Relaxed structures from a DFT study of ScCl adsorbed on Al/Sc-terminated Al3Sc(111) precovered with 12.1 N per nm²

They can include metastable forms and reference structures, such as a clean host or a free molecule. Learned potentials proposed many of the starting structures, and made any amorphous part.

A slab (Al48ClN14Sc17), relaxed in rev-vdW-DF2 with the first 32 atoms held:
80
Lattice="11.5808 0 0 -5.7904 10.0292 0 0 0 25" pbc="T T F"
Sc 0 0 6
Al 2.895 0 6
Sc 5.79 0 6
Al 8.686 0 6
Al -1.448 2.507 6
Al 1.448 2.507 6
Al 4.343 2.507 6
Al 7.238 2.507 6
Sc -2.895 5.015 6
Al 0 5.015 6
Sc 2.895 5.015 6
Al 5.79 5.015 6
Al -4.343 7.522 6
Al -1.448 7.522 6
Al 1.448 7.522 6
Al 4.343 7.522 6
Al 1.448 0.836 8.364
Al 4.343 0.836 8.364
Al 7.238 0.836 8.364
Al 10.133 0.836 8.364
Sc 0 3.343 8.364
Al 2.895 3.343 8.364
Sc 5.79 3.343 8.364
Al 8.686 3.343 8.364
Al -1.448 5.85 8.364
Al 1.448 5.85 8.364
Al 4.343 5.85 8.364
Al 7.238 5.85 8.364
Sc -2.895 8.358 8.364
Al 0 8.358 8.364
Sc 2.895 8.358 8.364
Al 5.79 8.358 8.364
Al -4.296 9.166 10.626
Al 0.044 1.647 10.68
Al 5.766 1.71 10.692
Al 7.193 4.18 10.691
Al -2.887 6.676 10.651
Al -1.434 9.192 10.651
Al 4.387 9.167 10.681
Sc 8.699 1.664 10.755
Al 1.506 4.18 10.832
Al 4.357 4.171 10.801
Al 2.924 6.635 10.831
Al -1.417 4.175 10.87
Sc -0.027 6.702 10.914
Al 1.467 9.169 10.871
Sc 2.87 1.595 10.957
Sc 5.845 6.746 10.958
N -1.305 4.101 12.835
N 1.59 9.111 12.836
N 8.742 1.641 12.991
Sc -5.492 9.863 13.017
Al -1.168 2.314 13.141
Al 7.183 2.539 13.14
Al 3.205 9.887 13.143
Al 4.283 2.608 13.209
Al 5.67 5.015 13.211
Sc -2.99 5.202 13.199
Sc -0.208 10.014 13.201
N 2.816 1.476 13.33
N -0.077 6.734 13.261
N 5.923 6.85 13.329
Al 0.199 4.946 13.387
Al 1.612 7.384 13.382
Al 1.381 2.583 13.509
Al 4.25 7.548 13.508
N 5.762 1.793 14.1
N 7.116 4.141 14.1
N 4.356 4.169 14.212
Al -1.384 7.486 14.308
Al 2.903 -0.001 14.432
Al -4.336 7.517 14.43
N 1.277 4.075 14.532
N 2.906 6.888 14.528
N -2.851 6.561 14.646
N -1.318 9.219 14.648
N -4.493 9.281 14.649
Sc 2.883 5.024 15.295
Sc 5.794 3.34 15.429
Cl 4.315 4.203 17.338

A slab (Al48ClN14Sc17), relaxed in rev-vdW-DF2 with the first 32 atoms held:
80
Lattice="11.5808 0 0 -5.7904 10.0292 0 0 0 25" pbc="T T F"
Sc 0 0 6
Al 2.895 0 6
Sc 5.79 0 6
Al 8.686 0 6
Al -1.448 2.507 6
Al 1.448 2.507 6
Al 4.343 2.507 6
Al 7.238 2.507 6
Sc -2.895 5.015 6
Al 0 5.015 6
Sc 2.895 5.015 6
Al 5.79 5.015 6
Al -4.343 7.522 6
Al -1.448 7.522 6
Al 1.448 7.522 6
Al 4.343 7.522 6
Al 1.448 0.836 8.364
Al 4.343 0.836 8.364
Al 7.238 0.836 8.364
Al 10.133 0.836 8.364
Sc 0 3.343 8.364
Al 2.895 3.343 8.364
Sc 5.79 3.343 8.364
Al 8.686 3.343 8.364
Al -1.448 5.85 8.364
Al 1.448 5.85 8.364
Al 4.343 5.85 8.364
Al 7.238 5.85 8.364
Sc -2.895 8.358 8.364
Al 0 8.358 8.364
Sc 2.895 8.358 8.364
Al 5.79 8.358 8.364
Al -0.042 1.742 10.638
Al -1.458 4.247 10.715
Al -2.85 6.739 10.669
Sc 0.012 6.702 10.739
Al -4.358 9.135 10.66
Al -1.457 9.181 10.709
Al 1.415 9.218 10.713
Sc 8.683 1.736 10.809
Al 4.292 4.145 10.771
Al 1.402 4.203 10.765
Al 7.204 4.157 10.751
Al 2.916 6.658 10.773
Al 4.331 9.15 10.831
Sc 2.77 1.633 10.867
Al 5.727 1.629 10.983
Sc 5.864 6.612 10.975
N 4.279 9.142 12.787
Sc 0.182 0.176 13.038
N 5.696 1.735 12.971
N 8.767 1.731 13.045
Al -1.365 2.856 13.147
Sc -3.103 5.396 13.108
N 2.639 1.553 13.21
Al 4.138 2.678 13.155
Al 1.197 2.752 13.242
Al 7.223 2.636 13.34
Al 4.298 7.424 13.332
Al 2.763 9.985 13.304
Sc 2.627 5.154 13.354
N 5.985 6.615 13.353
Sc -0.166 9.729 13.424
Al 5.557 4.857 13.786
N -1.662 4.319 14.25
Al 2.716 0.121 14.362
N 1.384 4.083 14.44
N 7.111 4.1 14.429
N 1.53 9.336 14.402
N 3.119 6.723 14.481
Al 7.082 7.602 14.463
N -4.67 9.361 14.587
N -1.575 9.34 14.802
Al 1.597 7.609 14.886
N -3.089 6.598 15.029
Al -0.075 4.921 15.067
N 0.046 6.739 15.227
Al -1.531 7.593 15.157
Sc 8.596 4.636 15.751
Cl -0.983 4.287 17.252

A slab (Al48ClN14Sc17), relaxed in rev-vdW-DF2 with the first 32 atoms held:
80
Lattice="11.5808 0 0 -5.7904 10.0292 0 0 0 25" pbc="T T F"
Sc 0 0 6
Al 2.895 0 6
Sc 5.79 0 6
Al 8.686 0 6
Al -1.448 2.507 6
Al 1.448 2.507 6
Al 4.343 2.507 6
Al 7.238 2.507 6
Sc -2.895 5.015 6
Al 0 5.015 6
Sc 2.895 5.015 6
Al 5.79 5.015 6
Al -4.343 7.522 6
Al -1.448 7.522 6
Al 1.448 7.522 6
Al 4.343 7.522 6
Al 1.448 0.836 8.364
Al 4.343 0.836 8.364
Al 7.238 0.836 8.364
Al 10.133 0.836 8.364
Sc 0 3.343 8.364
Al 2.895 3.343 8.364
Sc 5.79 3.343 8.364
Al 8.686 3.343 8.364
Al -1.448 5.85 8.364
Al 1.448 5.85 8.364
Al 4.343 5.85 8.364
Al 7.238 5.85 8.364
Sc -2.895 8.358 8.364
Al 0 8.358 8.364
Sc 2.895 8.358 8.364
Al 5.79 8.358 8.364
Al 7.201 4.114 10.627
Al -0.019 1.65 10.71
Sc 2.865 1.678 10.742
Al -2.835 6.722 10.661
Al 2.972 6.667 10.741
Al -4.332 9.197 10.688
Al -1.524 9.222 10.707
Al 1.466 9.192 10.735
Sc 8.627 1.637 10.812
Al 5.724 1.658 10.754
Al 4.305 4.142 10.75
Al 1.434 4.227 10.765
Sc 5.894 6.589 10.836
Al -1.44 4.217 10.857
Sc 0.027 6.802 10.996
Al 4.412 9.143 10.972
N -1.459 4.192 12.815
N 4.37 9.093 12.942
N 8.6 1.688 13.019
Al 5.596 4.62 13.087
Sc 8.345 5.174 13.065
Al 6.955 2.456 13.22
Al 4.429 7.292 13.217
Sc -0.186 9.758 13.163
Al -1.365 2.446 13.298
Sc 2.785 4.756 13.338
N 6.091 6.44 13.26
Sc 0.352 0.042 13.378
Al -0.005 5.066 13.421
N -0.026 6.923 13.443
Al 2.839 9.942 13.397
Al 1.606 7.447 14.126
N 3.119 6.54 14.15
N 5.832 1.529 14.371
N -0.227 1.649 14.407
Al 7.218 7.324 14.436
Al 4.365 2.606 14.502
N 1.218 4.324 14.476
Al -1.475 7.42 14.464
N 1.559 9.223 14.465
N -2.873 6.351 14.641
N -4.401 9.054 14.773
Al 1.222 2.587 14.852
N 2.839 1.764 15.036
N -1.283 9.145 14.994
Al -2.907 9.978 15.084
Sc 6.157 0.142 15.865
Cl 6.365 0.747 18.121

A slab (Al48N14Sc16), relaxed in rev-vdW-DF2 with the first 32 atoms held:
78
Lattice="11.5808 0 0 -5.7904 10.0292 0 0 0 25" pbc="T T F"
Sc 0 0 6
Al 2.895 0 6
Sc 5.79 0 6
Al 8.686 0 6
Al -1.448 2.507 6
Al 1.448 2.507 6
Al 4.343 2.507 6
Al 7.238 2.507 6
Sc -2.895 5.015 6
Al 0 5.015 6
Sc 2.895 5.015 6
Al 5.79 5.015 6
Al -4.343 7.522 6
Al -1.448 7.522 6
Al 1.448 7.522 6
Al 4.343 7.522 6
Al 1.448 0.836 8.364
Al 4.343 0.836 8.364
Al 7.238 0.836 8.364
Al 10.133 0.836 8.364
Sc 0 3.343 8.364
Al 2.895 3.343 8.364
Sc 5.79 3.343 8.364
Al 8.686 3.343 8.364
Al -1.448 5.85 8.364
Al 1.448 5.85 8.364
Al 4.343 5.85 8.364
Al 7.238 5.85 8.364
Sc -2.895 8.358 8.364
Al 0 8.358 8.364
Sc 2.895 8.358 8.364
Al 5.79 8.358 8.364
Al -4.339 9.122 10.629
Al -0.048 1.771 10.656
Al 7.269 4.228 10.717
Al -1.469 4.27 10.749
Sc 0.024 6.71 10.72
Al 2.905 6.677 10.725
Al -1.454 9.167 10.694
Al 1.412 9.236 10.69
Sc 8.672 1.749 10.802
Al 1.41 4.213 10.754
Al 4.29 4.157 10.778
Al -2.839 6.681 10.815
Al 4.336 9.182 10.801
Sc 2.767 1.63 10.867
Al 5.719 1.645 10.982
Sc 5.843 6.654 11.048
N 4.299 9.187 12.746
N 5.651 1.685 12.937
Sc 0.275 0.158 12.984
N 8.691 1.745 12.998
N 2.634 1.529 13.195
Al 4.124 2.681 13.171
Al 1.227 2.767 13.227
Al 2.714 9.965 13.164
Sc 2.701 5.224 13.286
N 5.907 6.66 13.329
Al -1.331 2.601 13.417
Sc -0.206 9.689 13.409
Al 4.317 7.552 13.488
Al 7.14 2.458 13.609
Sc 8.577 5.161 13.706
Al 5.544 4.889 13.786
N -1.433 4.128 14.329
Al 2.733 0.131 14.413
N 6.994 4.04 14.353
N 1.526 4.117 14.381
Al 7.134 7.616 14.361
N 1.531 9.368 14.354
N 3.101 6.765 14.505
N -4.666 9.372 14.564
Al 0.033 5.005 14.851
N -3.025 6.736 14.923
Al 1.598 7.664 14.922
N -1.529 9.407 14.874
Al -1.524 7.639 15.234
N 0.069 6.766 15.293
